Relaxed surfaces of FeCr2O4 (I41/amd)

Miller indices refer to the conventional cell with roughly a = 6.0 Å, c = 8.2 Å. A slab's termination, or an adsorbate's site, needn't be the most stable one. Unless it was free, the lattice is the bulk crystal's, which may come from another functional.

A (001) slab (16 Cr, 8 Fe and 32 O atoms, net moment 8 μB), relaxed in RPBE with the first 16 atoms held:
56
Lattice="5.9507 0 0 0 12.0501 0 0 0 22.7465" pbc="T T F"
Fe 4.516 3.013 10.317
Fe 4.516 9.038 10.317
O 1.566 1.376 11.278
O 1.566 4.649 11.278
O 1.566 7.401 11.278
O 1.566 10.675 11.278
Cr 0.075 0 11.373
Cr 3.05 0 11.373
Cr 0.075 6.025 11.373
Cr 3.05 6.025 11.373
O 4.534 1.376 11.469
O 4.534 4.649 11.469
O 4.534 7.401 11.469
O 4.534 10.675 11.469
Fe 1.585 3.013 12.429
Fe 1.585 9.038 12.429
O 4.45 7.511 6.98
O 4.45 10.564 6.98
O 1.55 1.462 7.258
Cr 2.359 3.013 7.283
O 1.55 4.563 7.258
Cr 4.478 9.038 7.854
Fe 4.477 6.264 8.306
Fe 4.477 11.811 8.306
O 0.152 9.038 9.044
O 2.899 3.013 9.14
O 2.883 9.038 9.062
Cr 1.467 1.536 9.196
Cr 1.467 4.489 9.196
Cr 1.517 7.534 9.245
Cr 1.517 10.542 9.245
O 0.167 0.003 9.339
O 0.167 6.022 9.339
O 0.209 3.013 9.362
O 2.861 6.033 9.363
O 2.861 12.042 9.363
O 5.934 0.003 13.407
O 5.892 3.013 13.384
O 3.24 6.033 13.383
O 5.934 6.022 13.407
O 3.24 12.042 13.383
Cr 4.584 7.534 13.501
Cr 4.584 10.542 13.501
Cr 4.634 1.536 13.55
O 3.202 3.013 13.606
Cr 4.634 4.489 13.55
O 3.218 9.038 13.685
O 5.949 9.038 13.703
Fe 1.623 6.264 14.441
Fe 1.623 11.811 14.441
Cr 1.622 9.038 14.892
O 4.551 1.462 15.489
Cr 3.742 3.013 15.463
O 4.551 4.563 15.489
O 1.651 7.511 15.766
O 1.651 10.564 15.766

A (001) slab with O added as an adsorbate (16 Cr, 8 Fe and 33 O atoms, net moment 6 μB), relaxed in RPBE with the first 34 atoms held:
57
Lattice="5.9507 0 0 0 12.0501 0 0 0 22.7465" pbc="T T F"
O 4.45 7.511 5.73
O 4.45 10.564 5.73
O 1.55 1.462 6.008
Cr 2.359 3.013 6.033
O 1.55 4.563 6.008
Cr 4.478 9.038 6.604
Fe 4.477 6.264 7.056
Fe 4.477 11.811 7.056
O 0.152 9.038 7.794
O 2.883 9.038 7.812
Cr 1.467 1.536 7.946
O 2.899 3.013 7.89
Cr 1.467 4.489 7.946
Cr 1.517 7.534 7.995
Cr 1.517 10.542 7.995
O 0.167 0.003 8.089
O 0.209 3.013 8.112
O 0.167 6.022 8.089
O 2.861 6.033 8.113
O 2.861 12.042 8.113
Fe 4.516 3.013 9.067
Fe 4.516 9.038 9.067
O 1.566 1.376 10.028
O 1.566 4.649 10.028
O 1.566 7.401 10.028
O 1.566 10.675 10.028
Cr 0.075 0 10.123
Cr 3.05 0 10.123
Cr 0.075 6.025 10.123
Cr 3.05 6.025 10.123
O 4.534 1.376 10.219
O 4.534 4.649 10.219
O 4.534 7.401 10.219
O 4.534 10.675 10.219
Fe 1.465 3.013 11.153
Fe 1.586 9.037 11.211
O 5.821 3.012 12.149
O 3.222 6.044 12.128
O 3.222 12.031 12.128
O 5.917 0.017 12.176
O 5.917 6.008 12.176
Cr 4.591 1.534 12.285
O 3.146 3.013 12.348
Cr 4.591 4.491 12.285
Cr 4.577 7.533 12.256
Cr 4.577 10.542 12.256
O 3.212 9.038 12.45
O 5.943 9.038 12.463
Fe 1.611 6.239 13.217
Fe 1.61 11.836 13.217
Cr 1.612 9.038 13.657
O 4.357 1.549 14.193
O 4.358 4.476 14.193
Cr 3.4 3.013 14.25
O 1.626 7.512 14.519
O 1.626 10.563 14.52
O 2.022 3.013 15.047

A (001) slab with CO added as an adsorbate (1 C, 16 Cr, 8 Fe and 33 O atoms, net moment 6 μB), relaxed in RPBE with the first 34 atoms held:
58
Lattice="5.9507 0 0 0 12.0501 0 0 0 22.7465" pbc="T T F"
O 4.45 7.511 5.73
O 4.45 10.564 5.73
O 1.55 1.462 6.008
Cr 2.359 3.013 6.033
O 1.55 4.563 6.008
Cr 4.478 9.038 6.604
Fe 4.477 6.264 7.056
Fe 4.477 11.811 7.056
O 0.152 9.038 7.794
O 2.883 9.038 7.812
Cr 1.467 1.536 7.946
O 2.899 3.013 7.89
Cr 1.467 4.489 7.946
Cr 1.517 7.534 7.995
Cr 1.517 10.542 7.995
O 0.167 0.003 8.089
O 0.209 3.013 8.112
O 0.167 6.022 8.089
O 2.861 6.033 8.113
O 2.861 12.042 8.113
Fe 4.516 3.013 9.067
Fe 4.516 9.038 9.067
O 1.566 1.376 10.028
O 1.566 4.649 10.028
O 1.566 7.401 10.028
O 1.566 10.675 10.028
Cr 0.075 0 10.123
Cr 3.05 0 10.123
Cr 0.075 6.025 10.123
Cr 3.05 6.025 10.123
O 4.534 1.376 10.219
O 4.534 4.649 10.219
O 4.534 7.401 10.219
O 4.534 10.675 10.219
Fe 1.491 3.024 11.166
Fe 1.581 9.066 11.195
O 5.83 2.974 12.125
O 3.231 6.006 12.146
O 5.926 5.993 12.149
O 3.223 12.014 12.125
Cr 4.614 4.493 12.239
Cr 4.58 7.487 12.244
O 5.903 12.048 12.175
Cr 4.568 1.526 12.275
O 3.176 2.998 12.334
Cr 4.572 10.51 12.26
O 0 8.991 12.441
O 3.205 8.991 12.423
Fe 1.598 11.738 13.162
Fe 1.615 5.882 13.423
Cr 1.615 8.977 13.599
O 4.287 1.612 14.206
O 4.609 4.423 14.223
Cr 3.489 3.149 14.253
O 1.58 7.469 14.412
C 1.588 4.476 14.479
O 1.715 10.5 14.488
O 1.808 3.561 15.278

A (001) slab with CO added as an adsorbate (1 C, 16 Cr, 8 Fe and 33 O atoms, net moment 6 μB), relaxed in RPBE with the first 34 atoms held:
58
Lattice="5.9507 0 0 0 12.0501 0 0 0 22.7465" pbc="T T F"
O 4.45 7.511 5.73
O 4.45 10.564 5.73
O 1.55 1.462 6.008
Cr 2.359 3.013 6.033
O 1.55 4.563 6.008
Cr 4.478 9.038 6.604
Fe 4.477 6.264 7.056
Fe 4.477 11.811 7.056
O 0.152 9.038 7.794
O 2.883 9.038 7.812
Cr 1.467 1.536 7.946
O 2.899 3.013 7.89
Cr 1.467 4.489 7.946
Cr 1.517 7.534 7.995
Cr 1.517 10.542 7.995
O 0.167 0.003 8.089
O 0.209 3.013 8.112
O 0.167 6.022 8.089
O 2.861 6.033 8.113
O 2.861 12.042 8.113
Fe 4.516 3.013 9.067
Fe 4.516 9.038 9.067
O 1.566 1.376 10.028
O 1.566 4.649 10.028
O 1.566 7.401 10.028
O 1.566 10.675 10.028
Cr 0.075 0 10.123
Cr 3.05 0 10.123
Cr 0.075 6.025 10.123
Cr 3.05 6.025 10.123
O 4.534 1.376 10.219
O 4.534 4.649 10.219
O 4.534 7.401 10.219
O 4.534 10.675 10.219
Fe 1.479 3.013 11.173
Fe 1.586 9.037 11.22
O 3.225 6.042 12.127
O 3.225 12.034 12.127
O 5.915 0.018 12.168
O 5.82 3.013 12.161
O 5.915 6.007 12.168
Cr 4.579 1.532 12.274
Cr 4.578 4.493 12.274
Cr 4.579 7.536 12.258
Cr 4.579 10.541 12.258
O 3.143 3.012 12.357
O 3.216 9.039 12.453
O 5.943 9.039 12.468
Fe 1.607 6.246 13.201
Fe 1.608 11.831 13.202
Cr 1.617 9.039 13.664
O 4.417 1.516 14.236
O 4.413 4.508 14.237
Cr 3.561 3.011 14.257
O 1.638 7.501 14.517
O 1.638 10.577 14.519
C 2.082 3.006 15.44
O 1.248 3.004 16.249

A (001) slab (16 Cr, 8 Fe and 32 O atoms, net moment 8 μB), relaxed in RPBE with the first 34 atoms held:
56
Lattice="5.9507 0 0 0 12.0501 0 0 0 22.7465" pbc="T T F"
O 4.45 7.511 5.73
O 4.45 10.564 5.73
O 1.55 1.462 6.008
Cr 2.359 3.013 6.033
O 1.55 4.563 6.008
Cr 4.478 9.038 6.604
Fe 4.477 6.264 7.056
Fe 4.477 11.811 7.056
O 0.152 9.038 7.794
O 2.883 9.038 7.812
Cr 1.467 1.536 7.946
O 2.899 3.013 7.89
Cr 1.467 4.489 7.946
Cr 1.517 7.534 7.995
Cr 1.517 10.542 7.995
O 0.167 0.003 8.089
O 0.209 3.013 8.112
O 0.167 6.022 8.089
O 2.861 6.033 8.113
O 2.861 12.042 8.113
Fe 4.516 3.013 9.067
Fe 4.516 9.038 9.067
O 1.566 1.376 10.028
O 1.566 4.649 10.028
O 1.566 7.401 10.028
O 1.566 10.675 10.028
Cr 0.075 0 10.123
Cr 3.05 0 10.123
Cr 0.075 6.025 10.123
Cr 3.05 6.025 10.123
O 4.534 1.376 10.219
O 4.534 4.649 10.219
O 4.534 7.401 10.219
O 4.534 10.675 10.219
Fe 1.462 3.012 11.154
Fe 1.585 9.038 11.216
O 3.218 6.045 12.125
O 3.221 12.031 12.127
O 5.913 0.016 12.163
O 5.83 3.014 12.169
O 5.911 6.01 12.164
Cr 4.574 1.535 12.303
O 3.138 3.012 12.314
Cr 4.574 4.493 12.302
Cr 4.576 7.533 12.252
Cr 4.576 10.542 12.256
O 3.213 9.037 12.454
O 5.94 9.035 12.465
Fe 1.603 6.257 13.195
Fe 1.602 11.812 13.194
Cr 1.611 9.034 13.664
O 4.439 1.462 14.24
Cr 3.633 3.013 14.18
O 4.432 4.567 14.238
O 1.6 7.5 14.524
O 1.656 10.569 14.523
